Relaxed surfaces of LaGa3O6 (C2/c)

Miller indices refer to the conventional cell with roughly a = 10.3 Å, b = 9.2 Å, c = 5.5 Å, beta = 105.5°. A slab's termination, or an adsorbate's site, needn't be the most stable one. Unless it was free, the lattice is the bulk crystal's, which may come from another functional.

A (110) slab (12 Ga, 4 La and 24 O atoms), relaxed in r2SCAN:
40
Lattice="5.5207 0 0 1.3432 6.6923 0 0 0 28.8057" pbc="T T F"
O 0.731 0.435 7.815
O 0.848 3.827 8.4
Ga 1.074 1.965 8.731
Ga 1.367 5.67 8.665
O 5.177 6.083 9.238
O 2.594 2.112 9.794
La 4.233 4.055 9.883
O 5.352 1.865 10.213
Ga 3.817 0.825 10.316
O 2.383 5.626 10.264
O 5.742 4.189 11.824
Ga 1.782 5.148 11.932
O 3.389 0.532 12.068
La 1.367 1.858 12.19
O 3.003 3.769 12.213
Ga 4.525 3.963 13.242
O 1.751 6.471 13.19
Ga 4.145 0.552 13.842
O 5.03 2.303 13.797
O 4.481 5.446 14.311
O 2.383 1.246 14.495
O 1.834 4.389 15.009
Ga 2.719 6.14 14.964
O 5.113 0.222 15.616
Ga 2.339 2.729 15.564
O 3.861 2.923 16.593
La 5.497 4.834 16.616
O 3.475 6.16 16.737
Ga 5.082 1.545 16.874
O 1.122 2.503 16.981
O 4.481 1.066 18.542
Ga 3.047 5.867 18.49
O 1.512 4.827 18.593
La 2.631 2.638 18.923
O 4.27 4.581 19.012
O 1.686 0.609 19.568
Ga 5.497 1.023 20.141
Ga 5.79 4.728 20.075
O 6.016 2.866 20.406
O 6.133 6.258 20.991

A (22-1) slab (24 Ga, 8 La and 48 O atoms), relaxed in r2SCAN:
80
Lattice="6.8258 0 0 -1.2753 11.714 0 0 0 27.6761" pbc="T T F"
O 2.692 1.051 8.248
O 4.072 4.337 8.249
O 0.355 3.311 8.393
O -0.295 6.343 8.642
La 1.867 5.176 8.829
O 1.846 7.861 8.774
O 5.046 8.969 9.026
Ga 1.742 11.199 9.035
Ga 1.38 2.01 9.106
La 4.884 2.355 9.261
Ga 5.159 5.369 9.316
Ga 0.002 8.076 9.276
O 3.482 11.279 9.352
O 0.387 10.125 9.516
Ga 3.451 8.182 9.593
Ga 5.257 10.73 9.73
O 0.15 0.892 9.956
O 3.87 6.449 10.091
O 2.553 2.989 10.191
O 5.546 4.152 10.692
O -0.249 7.798 11.137
O 1.565 5.394 11.319
O 3.066 8.81 11.312
O 5.403 10.655 11.639
O 2.166 0.428 11.779
Ga 2.053 3.649 11.821
O 5.147 1.698 11.914
Ga 0.251 0.914 12.051
La 0.889 9.689 12.08
Ga 0.325 6.407 12.201
O 0.597 2.786 12.534
Ga 5.448 3.599 12.514
Ga 4.142 9.695 12.545
La 3.634 6.444 12.555
Ga 3.697 0.888 12.676
O 3.546 4.007 12.813
O 5.865 5.515 13.133
O 2.885 10.843 13.222
O 1.439 7.425 13.318
O 4.598 8.402 13.728
O 0.055 0.503 13.948
O 3.214 1.479 14.358
O 5.614 3.39 14.543
O 0.493 9.776 14.454
O 1.107 4.898 14.863
Ga 0.956 8.017 15
La 1.02 2.46 15.121
O 4.056 6.119 15.142
Ga -0.764 10.924 15.131
Ga 6.031 5.306 15.162
Ga 4.328 2.498 15.475
Ga 4.402 7.991 15.625
La 2.488 10.93 15.597
O -0.494 7.207 15.762
Ga 2.6 5.255 15.855
O 2.487 8.477 15.897
O 4.8 9.964 16.037
O 1.587 0.095 16.364
O 3.088 3.511 16.357
O 4.902 1.106 16.539
O 5.932 4.753 16.984
O 2.1 5.916 17.485
O 0.783 2.455 17.585
O 4.503 8.013 17.72
Ga 4.947 9.889 17.946
Ga 1.202 0.722 18.083
O 2.991 10.494 18.16
O -0.104 9.34 18.324
Ga 4.651 0.829 18.4
Ga 6.319 3.536 18.36
La -0.231 6.55 18.416
Ga 3.273 6.895 18.57
Ga 1.635 9.42 18.641
O 5.157 11.65 18.651
La 2.786 3.729 18.847
O 2.807 1.044 18.902
O 4.948 2.562 19.034
O 4.298 5.594 19.283
O 0.581 4.568 19.427
O 1.961 7.854 19.428

A (010) slab (18 Ga, 6 La and 36 O atoms), relaxed in r2SCAN:
60
Lattice="5.5207 0 0 2.6864 9.9105 0 0 0 29.5515" pbc="T T F"
O 1.523 3.446 7.836
O 3.923 6.465 7.836
La 5.484 4.955 8.436
Ga 2.348 2.712 9.225
Ga 3.099 7.198 9.225
O 2.572 0.878 9.548
O 2.875 9.033 9.548
O 3.97 3.49 9.817
O 6.998 6.421 9.817
Ga 4.141 0 9.954
O 1.263 3.514 10.593
O 4.184 6.397 10.593
Ga 1.38 0 11.077
O 5.179 1.061 11.133
Ga 5.161 2.911 11.132
Ga 5.807 7 11.132
O 5.788 8.85 11.133
La 2.723 4.955 11.827
O 2.216 1.224 12.346
O 3.231 8.687 12.346
O 4.651 3.713 12.686
O 6.317 6.197 12.686
La 4.141 0 13.248
Ga 1.717 2.172 13.828
Ga 3.73 7.738 13.828
O 1.717 3.987 14.005
Ga 5.484 4.955 13.972
O 3.73 5.924 14.005
O 5.714 1.411 14.526
O 5.254 8.5 14.526
O 2.954 1.411 15.025
O 2.493 8.5 15.025
O 4.477 3.987 15.546
O 6.49 5.924 15.546
Ga 2.723 4.955 15.58
Ga 4.477 2.172 15.724
Ga 6.49 7.738 15.724
La 1.38 0 16.304
O 1.89 3.713 16.865
O 3.557 6.197 16.865
O 4.977 1.224 17.206
O 5.991 8.687 17.206
La 5.484 4.955 17.725
O 2.419 1.061 18.419
Ga 2.401 2.911 18.419
Ga 3.046 7 18.419
O 3.028 8.85 18.419
Ga 4.141 0 18.475
O 4.023 3.514 18.959
O 6.945 6.397 18.959
Ga 1.38 0 19.597
O 1.209 3.49 19.734
O 4.238 6.421 19.734
O 5.332 0.878 20.004
O 5.635 9.033 20.004
Ga 5.108 2.712 20.327
Ga 5.859 7.198 20.327
La 2.723 4.955 21.115
O 4.284 3.446 21.715
O 6.684 6.465 21.715
